Relaxed surfaces of Mn3Si (Fm-3m)

Miller indices refer to the conventional cell with roughly a = 5.7 Å. A slab's termination, or an adsorbate's site, needn't be the most stable one. Unless it was free, the lattice is the bulk crystal's, which may come from another functional.

A (110) slab (15 Mn and 5 Si atoms, net moment 0.2 μB), relaxed in RPBE:
20
Lattice="4.0238 0 0 0 5.6905 0 0 0 22.3276" pbc="T T F"
Mn 0 0 7.039
Si 0 2.845 7.033
Mn 2.012 1.478 7.165
Mn 2.012 4.212 7.165
Mn 0 1.406 9.111
Mn 0 4.284 9.111
Si 2.012 0 9.172
Mn 2.012 2.845 9.198
Mn 0 0 11.164
Mn 2.012 1.422 11.164
Si 0 2.845 11.164
Mn 2.012 4.268 11.164
Mn 2.012 2.845 13.13
Si 2.012 0 13.156
Mn 0 1.406 13.217
Mn 0 4.284 13.217
Mn 2.012 1.478 15.162
Mn 2.012 4.212 15.162
Mn 0 0 15.289
Si 0 2.845 15.295

A (110) slab with H added as an adsorbate (1 H, 30 Mn and 10 Si atoms, net moment 1.1 μB), relaxed in RPBE with the first 24 atoms held:
41
Lattice="4.0238 5.6905 0 -4.0238 5.6905 0 0 0 22.3276" pbc="T T F"
Mn 0 0 5.789
Si 0 2.845 5.783
Mn 0 5.691 5.789
Si 0 8.536 5.783
Mn -2.012 4.212 5.915
Mn 2.012 4.212 5.915
Mn -2.012 7.169 5.915
Mn 2.012 7.169 5.915
Mn 0 1.406 7.861
Mn -2.012 2.845 7.948
Mn 2.012 2.845 7.948
Mn 0 4.284 7.861
Si -2.012 5.691 7.922
Si 2.012 5.691 7.922
Mn 0 7.097 7.861
Mn 0 9.975 7.861
Mn 0 0 9.914
Si 0 2.845 9.914
Mn -2.012 4.268 9.914
Mn 2.012 4.268 9.914
Mn 0 5.691 9.914
Mn -2.012 7.113 9.914
Mn 2.012 7.113 9.914
Si 0 8.536 9.914
Mn -2.012 2.849 11.898
Si -2.012 5.691 11.895
Si 2.012 5.691 11.892
Mn -2.012 8.532 11.898
Mn 0 1.4 11.967
Mn 0 4.29 11.967
Mn 0 7.091 11.967
Mn 0 9.981 11.967
Mn -2.012 4.234 13.928
Mn 2.012 4.229 13.92
Mn -2.012 7.147 13.928
Mn 2.012 7.152 13.92
Si 0 2.845 14.011
Si 0 8.536 14.011
Mn 0.012 5.691 14.1
Mn 4.011 5.691 14.1
H -2.012 5.692 14.985

A (110) slab with S added as an adsorbate (30 Mn, 1 S and 10 Si atoms, net moment 0.8 μB), relaxed in RPBE with the first 24 atoms held:
41
Lattice="4.0238 5.6905 0 -4.0238 5.6905 0 0 0 22.3276" pbc="T T F"
Mn 0 0 5.789
Si 0 2.845 5.783
Mn 0 5.691 5.789
Si 0 8.536 5.783
Mn -2.012 4.212 5.915
Mn 2.012 4.212 5.915
Mn -2.012 7.169 5.915
Mn 2.012 7.169 5.915
Mn 0 1.406 7.861
Mn -2.012 2.845 7.948
Mn 2.012 2.845 7.948
Mn 0 4.284 7.861
Si -2.012 5.691 7.922
Si 2.012 5.691 7.922
Mn 0 7.097 7.861
Mn 0 9.975 7.861
Mn 0 0 9.914
Si 0 2.845 9.914
Mn -2.012 4.268 9.914
Mn 2.012 4.268 9.914
Mn 0 5.691 9.914
Mn -2.012 7.113 9.914
Mn 2.012 7.113 9.914
Si 0 8.536 9.914
Mn 2.012 2.873 11.888
Si -2.01 5.691 11.896
Si 2.013 5.691 11.876
Mn 2.012 8.508 11.888
Mn 0.014 1.391 11.976
Mn -0.012 4.3 11.974
Mn -0.012 7.081 11.974
Mn 0.014 9.991 11.976
Mn -2.01 4.206 13.877
Mn 2.015 4.268 13.929
Mn 2.015 7.113 13.929
Mn -2.01 7.175 13.877
Si 0.003 2.846 13.96
Si 0.003 8.535 13.96
Mn -3.984 5.691 14.205
Mn -0.036 5.691 14.205
S -2.011 5.691 15.638

A (110) slab (30 Mn and 10 Si atoms, net moment 0.4 μB), relaxed in RPBE with the first 24 atoms held:
40
Lattice="4.0238 5.6905 0 -4.0238 5.6905 0 0 0 22.3276" pbc="T T F"
Mn 0 0 5.789
Si 0 2.845 5.783
Mn 0 5.691 5.789
Si 0 8.536 5.783
Mn -2.012 4.212 5.915
Mn 2.012 4.212 5.915
Mn -2.012 7.169 5.915
Mn 2.012 7.169 5.915
Mn 0 1.406 7.861
Mn -2.012 2.845 7.948
Mn 2.012 2.845 7.948
Mn 0 4.284 7.861
Si -2.012 5.691 7.922
Si 2.012 5.691 7.922
Mn 0 7.097 7.861
Mn 0 9.975 7.861
Mn 0 0 9.914
Si 0 2.845 9.914
Mn -2.012 4.268 9.914
Mn 2.012 4.268 9.914
Mn 0 5.691 9.914
Mn -2.012 7.113 9.914
Mn 2.012 7.113 9.914
Si 0 8.536 9.914
Mn -2.012 2.845 11.881
Mn 2.012 2.845 11.881
Si -2.012 5.691 11.906
Si 2.012 5.691 11.906
Mn 0 1.406 11.967
Mn 0 4.284 11.967
Mn 0 7.097 11.967
Mn 0 9.975 11.967
Mn -2.012 4.212 13.914
Mn 2.012 4.215 13.914
Mn -2.012 7.169 13.914
Mn 2.012 7.166 13.914
Si 0 2.845 14.043
Mn -4.022 5.691 14.039
Mn -0.001 5.691 14.039
Si 0 8.536 14.043
